Relaxed structures from a DFT study of Ru substituting for Ti at the (131) twin boundary in C54 TiSi2

They can include metastable forms and reference structures, such as a clean host or a free molecule. Learned potentials proposed many of the starting structures, and made any amorphous part.

A slab (RuSi96Ti47), relaxed in r2SCAN with the first 24 atoms held:
144
Lattice="6.2638 7.4844 0 -3.5063 7.4844 0 0 0 38.73" pbc="T T F"
Si 1.315 4.378 17.936
Si 2.694 11.862 17.936
Ti 0.093 6.913 18.009
Ti 4.978 6.913 18.009
Si -1.007 9.375 18.069
Si 3.877 9.375 18.069
Si -2.359 6.437 18.291
Si 2.526 6.437 18.291
Si 0.026 1.689 18.4
Si 1.405 9.173 18.4
Ti -1.11 4.064 18.481
Ti 0.269 11.548 18.481
Ti 1.395 2.971 20.236
Si 0.334 5.364 20.227
Ti 2.774 10.455 20.236
Si 1.713 12.848 20.227
Si -0.907 8.068 20.274
Si 3.978 8.069 20.274
Si 0.205 0.783 20.758
Ti -2.143 5.876 20.789
Ti 2.742 5.876 20.789
Si 1.584 8.267 20.758
Si -1.062 3.403 20.951
Si 0.317 10.887 20.951
Si 1.103 1.929 6.496
Ti -0.023 4.468 6.539
Si -1.257 6.982 6.534
Si 3.628 6.982 6.534
Si 2.482 9.413 6.496
Ti 1.356 11.952 6.539
Si 1.183 6.684 7.026
Si 2.562 14.168 7.026
Si 2.405 4.004 7.105
Ti 0.064 9.134 7.096
Ti 4.949 9.134 7.096
Si 3.783 11.488 7.105
Si -1.213 5.542 8.695
Si 3.672 5.542 8.695
Si -0.017 2.961 8.813
Ti -2.399 7.969 8.791
Ti 2.486 7.969 8.791
Si 1.362 10.446 8.813
Ti 1.225 5.123 9.306
Si -1.098 10.128 9.293
Si 3.787 10.128 9.293
Ti 2.604 12.608 9.306
Si 0.047 7.591 9.37
Si 4.932 7.591 9.37
Si -0.055 1.489 11.052
Ti -1.219 3.967 11.074
Si -2.396 6.449 11.096
Si 2.489 6.449 11.096
Si 1.324 8.974 11.052
Ti 0.159 11.452 11.074
Si 0.05 6.109 11.611
Si 4.935 6.109 11.611
Ti -1.114 8.586 11.649
Ti 3.771 8.586 11.649
Si 1.223 3.583 11.653
Si 2.601 11.068 11.653
Si 2.496 4.984 13.309
Si 3.874 12.468 13.308
Ti 1.32 7.458 13.361
Ti 6.205 7.458 13.361
Si 0.155 9.932 13.395
Si 5.04 9.932 13.395
Si 1.221 2.106 13.899
Ti 0.056 4.588 13.931
Si 2.6 9.59 13.899
Ti 1.435 12.072 13.931
Si -1.122 7.063 13.966
Si 3.763 7.063 13.966
Ti 2.493 3.459 15.626
Si 0.146 8.465 15.631
Si 5.031 8.465 15.632
Ti 3.872 10.943 15.626
Si 1.342 5.947 15.657
Si 2.721 13.431 15.657
Si 0.046 3.074 16.224
Si -1.092 5.588 16.16
Si 3.793 5.588 16.16
Si 1.425 10.558 16.224
Ti -2.29 8.086 16.255
Ti 2.595 8.086 16.255
Ti 0.246 6.981 22.453
Ti 5.131 6.984 22.456
Si -0.931 9.44 22.497
Si 3.954 9.443 22.501
Si 1.444 4.51 22.563
Si 2.823 11.996 22.564
Ti 0.141 2.381 23.062
Si -1.004 4.839 23.063
Si 3.882 4.84 23.061
Si -2.202 7.373 23.122
Si 2.683 7.374 23.121
Ti 1.519 9.867 23.061
Ti 2.592 3.522 24.819
Si 1.418 5.992 24.791
Si 0.264 8.526 24.84
Si 5.149 8.529 24.846
Ti 3.968 11.008 24.825
Si 2.798 13.479 24.794
Si -2.182 8.86 25.339
Si 2.704 8.86 25.345
Si 0.15 3.908 25.41
Ti -1.024 6.389 25.376
Ti 3.86 6.392 25.374
Si 1.527 11.394 25.41
Si -1.123 2.509 27.075
Si -2.292 5.038 27.127
Si 2.592 5.048 27.122
Ti -3.456 7.525 27.091
Ti 1.427 7.519 27.092
Si 0.264 9.987 27.053
Si 0.136 5.391 27.642
Si 1.534 12.88 27.631
Ti 1.329 2.897 27.661
Si -1.017 7.897 27.687
Si 3.865 7.908 27.71
Ti 2.703 10.381 27.662
Ti -1.131 4.04 29.422
Si -2.296 6.509 29.37
Si 2.582 6.517 29.401
Ti 0.272 11.528 29.376
Si 0.038 1.582 29.457
Si 1.429 9.072 29.461
Si 1.316 4.458 29.936
Si -1.014 9.373 29.9
Ti 0.125 6.911 30.002
Ti 5.028 6.895 29.963
Si 3.873 9.361 29.95
Si 2.701 11.958 30.031
Si 0.099 2.969 31.628
Ti -2.314 8.026 31.64
Si 3.729 5.592 31.74
Ti 2.544 8.047 31.687
Si 1.423 10.479 31.662
Ru 2.505 3.49 31.827
Si -1.134 5.563 31.754
Si 1.334 5.759 32.205
Si 0.048 8.567 32.242
Ti 3.889 10.889 32.216
Si 2.642 13.341 32.24
Si 4.992 8.37 32.253

A slab (RuSi96Ti47), relaxed in r2SCAN with the first 24 atoms held:
144
Lattice="6.2638 7.4844 0 -3.5063 7.4844 0 0 0 38.73" pbc="T T F"
Si 1.315 4.378 17.936
Si 2.694 11.862 17.936
Ti 0.093 6.913 18.009
Ti 4.978 6.913 18.009
Si -1.007 9.375 18.069
Si 3.877 9.375 18.069
Si -2.359 6.437 18.291
Si 2.526 6.437 18.291
Si 0.026 1.689 18.4
Si 1.405 9.173 18.4
Ti -1.11 4.064 18.481
Ti 0.269 11.548 18.481
Ti 1.395 2.971 20.236
Si 0.334 5.364 20.227
Ti 2.774 10.455 20.236
Si 1.713 12.848 20.227
Si -0.907 8.068 20.274
Si 3.978 8.069 20.274
Si 0.205 0.783 20.758
Ti -2.143 5.876 20.789
Ti 2.742 5.876 20.789
Si 1.584 8.267 20.758
Si -1.062 3.403 20.951
Si 0.317 10.887 20.951
Si 1.142 2.038 6.523
Si 3.589 7.012 6.508
Ti 1.336 11.953 6.542
Ti 0.012 4.54 6.569
Si -1.221 7.008 6.579
Si 2.329 9.401 6.563
Si 2.534 14.201 7.032
Si 2.437 4.03 7.108
Si 1.195 6.742 7.05
Ti 4.914 9.14 7.08
Si 3.788 11.502 7.106
Ru -0.004 9.13 7.322
Si -1.229 5.573 8.688
Si 3.673 5.553 8.709
Si -0.016 2.975 8.792
Ti -2.404 7.985 8.784
Ti 2.502 7.974 8.844
Si 1.332 10.431 8.901
Ti 1.222 5.147 9.305
Si 3.783 10.145 9.267
Ti 2.593 12.608 9.291
Si 0.044 7.611 9.389
Si 4.942 7.605 9.374
Si -1.139 10.136 9.353
Si -0.064 1.501 11.057
Ti -1.224 3.979 11.059
Si 2.487 6.448 11.115
Si -2.411 6.453 11.091
Si 1.321 8.987 11.064
Ti 0.155 11.453 11.075
Si 0.043 6.11 11.624
Si 4.929 6.112 11.61
Ti -1.126 8.589 11.643
Ti 3.767 8.591 11.645
Si 1.216 3.593 11.663
Si 2.599 11.074 11.668
Si 2.493 4.985 13.315
Si 3.873 12.476 13.309
Ti 1.315 7.462 13.365
Ti 6.197 7.462 13.361
Si 0.145 9.936 13.4
Si 5.034 9.937 13.393
Si 1.215 2.111 13.899
Ti 0.052 4.592 13.928
Si 2.595 9.595 13.898
Ti 1.434 12.076 13.93
Si -1.128 7.07 13.964
Si 3.759 7.066 13.966
Ti 2.489 3.46 15.63
Si 0.143 8.468 15.633
Si 5.028 8.467 15.63
Ti 3.87 10.946 15.625
Si 1.338 5.947 15.66
Si 2.718 13.434 15.658
Si 0.044 3.075 16.225
Si -1.095 5.59 16.162
Si 3.791 5.588 16.16
Si 1.424 10.56 16.224
Ti -2.292 8.088 16.256
Ti 2.592 8.087 16.255
Ti 0.247 6.984 22.455
Ti 5.132 6.984 22.455
Si -0.93 9.443 22.5
Si 3.954 9.443 22.5
Si 1.446 4.512 22.565
Si 2.825 11.997 22.566
Ti 0.142 2.383 23.061
Si -1.002 4.841 23.062
Si 3.883 4.841 23.062
Si -2.202 7.376 23.123
Si 2.683 7.376 23.123
Ti 1.521 9.868 23.061
Ti 2.594 3.526 24.824
Si 1.422 5.994 24.793
Si 0.266 8.531 24.842
Si 5.151 8.53 24.842
Ti 3.973 11.01 24.824
Si 2.8 13.479 24.793
Si -2.179 8.864 25.34
Si 2.705 8.864 25.34
Si 0.153 3.91 25.412
Ti -1.021 6.394 25.377
Ti 3.864 6.394 25.377
Si 1.532 11.395 25.412
Si -1.115 2.518 27.073
Si -2.292 5.047 27.126
Si 2.593 5.047 27.126
Ti -3.456 7.523 27.083
Ti 1.429 7.524 27.083
Si 0.264 10.003 27.073
Si 0.149 5.389 27.643
Si 1.528 12.873 27.643
Ti 1.329 2.906 27.66
Si -1.016 7.915 27.689
Si 3.869 7.915 27.689
Ti 2.708 10.39 27.66
Si 0.067 1.584 29.442
Ti -1.115 4.066 29.436
Si -2.294 6.534 29.371
Si 2.591 6.534 29.371
Si 1.445 9.068 29.442
Ti 0.264 11.55 29.436
Ti 0.145 6.908 29.941
Ti 5.03 6.908 29.941
Si -0.978 9.385 29.921
Si 3.907 9.385 29.921
Si 1.333 4.484 30.04
Si 2.712 11.968 30.04
Si 0.066 2.947 31.634
Ti -2.278 8.081 31.645
Ti 2.607 8.081 31.645
Si 1.445 10.431 31.634
Si -1.157 5.635 31.719
Si 3.728 5.635 31.719
Ti 2.523 3.412 32.198
Si 1.285 5.928 32.207
Si 0.141 8.35 32.239
Si 5.026 8.349 32.239
Ti 3.902 10.897 32.198
Si 2.664 13.412 32.206

A slab (RuSi96Ti47), relaxed in r2SCAN with the first 24 atoms held:
144
Lattice="6.2638 7.4844 0 -3.5063 7.4844 0 0 0 38.73" pbc="T T F"
Si 1.315 4.378 17.936
Si 2.694 11.862 17.936
Ti 0.093 6.913 18.009
Ti 4.978 6.913 18.009
Si -1.007 9.375 18.069
Si 3.877 9.375 18.069
Si -2.359 6.437 18.291
Si 2.526 6.437 18.291
Si 0.026 1.689 18.4
Si 1.405 9.173 18.4
Ti -1.11 4.064 18.481
Ti 0.269 11.548 18.481
Ti 1.395 2.971 20.236
Si 0.334 5.364 20.227
Ti 2.774 10.455 20.236
Si 1.713 12.848 20.227
Si -0.907 8.068 20.274
Si 3.978 8.069 20.274
Si 0.205 0.783 20.758
Ti -2.143 5.876 20.789
Ti 2.742 5.876 20.789
Si 1.584 8.267 20.758
Si -1.062 3.403 20.951
Si 0.317 10.887 20.951
Si 1.093 1.935 6.495
Ti -0.034 4.476 6.539
Si -1.268 6.989 6.533
Si 3.617 6.989 6.533
Si 2.471 9.419 6.495
Ti 1.345 11.96 6.538
Si 1.173 6.692 7.025
Si 2.551 14.176 7.025
Si 2.394 4.011 7.104
Ti 0.053 9.142 7.096
Ti 4.938 9.142 7.096
Si 3.773 11.495 7.105
Si -1.223 5.549 8.694
Si 3.662 5.549 8.695
Si -0.027 2.968 8.813
Ti -2.409 7.976 8.791
Ti 2.476 7.976 8.791
Si 1.352 10.452 8.813
Ti 1.215 5.13 9.306
Si -1.108 10.135 9.293
Si 3.777 10.135 9.293
Ti 2.594 12.614 9.306
Si 0.037 7.598 9.369
Si 4.922 7.598 9.369
Si -0.063 1.495 11.052
Ti -1.227 3.973 11.074
Si -2.404 6.454 11.095
Si 2.481 6.454 11.095
Si 1.316 8.979 11.052
Ti 0.151 11.457 11.074
Si 0.042 6.115 11.611
Si 4.927 6.115 11.611
Ti -1.122 8.591 11.649
Ti 3.763 8.591 11.649
Si 1.215 3.589 11.653
Si 2.594 11.073 11.653
Si 2.49 4.987 13.308
Si 3.868 12.472 13.308
Ti 1.314 7.462 13.361
Ti 6.199 7.462 13.361
Si 0.149 9.936 13.394
Si 5.034 9.935 13.394
Si 1.216 2.11 13.899
Ti 0.05 4.591 13.931
Si 2.595 9.594 13.899
Ti 1.429 12.075 13.931
Si -1.128 7.067 13.966
Si 3.757 7.067 13.966
Ti 2.49 3.461 15.627
Si 0.142 8.467 15.632
Si 5.027 8.467 15.631
Ti 3.869 10.946 15.626
Si 1.339 5.949 15.658
Si 2.718 13.433 15.657
Si 0.044 3.076 16.224
Si -1.095 5.591 16.16
Si 3.79 5.59 16.16
Si 1.423 10.56 16.224
Ti -2.293 8.087 16.256
Ti 2.591 8.087 16.256
Ti 0.245 6.983 22.456
Ti 5.132 6.984 22.458
Si -0.929 9.443 22.496
Si 3.954 9.442 22.496
Si 1.446 4.513 22.567
Si 2.823 11.995 22.563
Ti 0.141 2.386 23.063
Si -1.004 4.84 23.062
Si 3.882 4.842 23.059
Si -2.201 7.375 23.121
Si 2.683 7.376 23.119
Ti 1.52 9.868 23.065
Ti 2.594 3.533 24.828
Si 1.42 6 24.792
Si 0.265 8.527 24.843
Si 5.156 8.527 24.835
Ti 3.973 11.008 24.828
Si 2.802 13.478 24.784
Si -2.178 8.869 25.334
Si 2.7 8.858 25.33
Si 0.155 3.919 25.414
Ti -1.024 6.392 25.377
Ti 3.867 6.39 25.378
Si 1.531 11.388 25.395
Si -1.115 2.519 27.072
Si -2.3 5.061 27.131
Ti -3.453 7.514 27.072
Ti 1.435 7.518 27.093
Si 0.255 10 27.055
Si 2.58 5.057 27.151
Si 0.137 5.379 27.641
Si 3.868 7.932 27.64
Si 1.521 12.856 27.615
Ti 1.322 2.899 27.666
Si -1.021 7.921 27.68
Ti 2.701 10.392 27.654
Si -2.315 6.49 29.335
Si 2.603 6.508 29.307
Ti -1.155 4.057 29.436
Si 1.413 9.069 29.414
Ti 0.233 11.544 29.424
Si 0.04 1.601 29.471
Ru 5.032 6.944 29.859
Si -1.003 9.382 29.913
Si 3.839 9.408 29.884
Ti 0.144 6.921 29.968
Si 2.681 11.92 29.991
Si 1.303 4.498 30.061
Si 0.049 2.913 31.635
Ti -2.287 8.082 31.613
Ti 2.557 8.12 31.611
Si -1.181 5.637 31.733
Si 1.411 10.439 31.672
Si 3.729 5.814 31.784
Si 5 8.21 32.144
Ti 3.878 10.895 32.147
Si 2.634 13.432 32.11
Ti 2.507 3.462 32.163
Si 1.304 5.918 32.197
Si 0.101 8.375 32.245
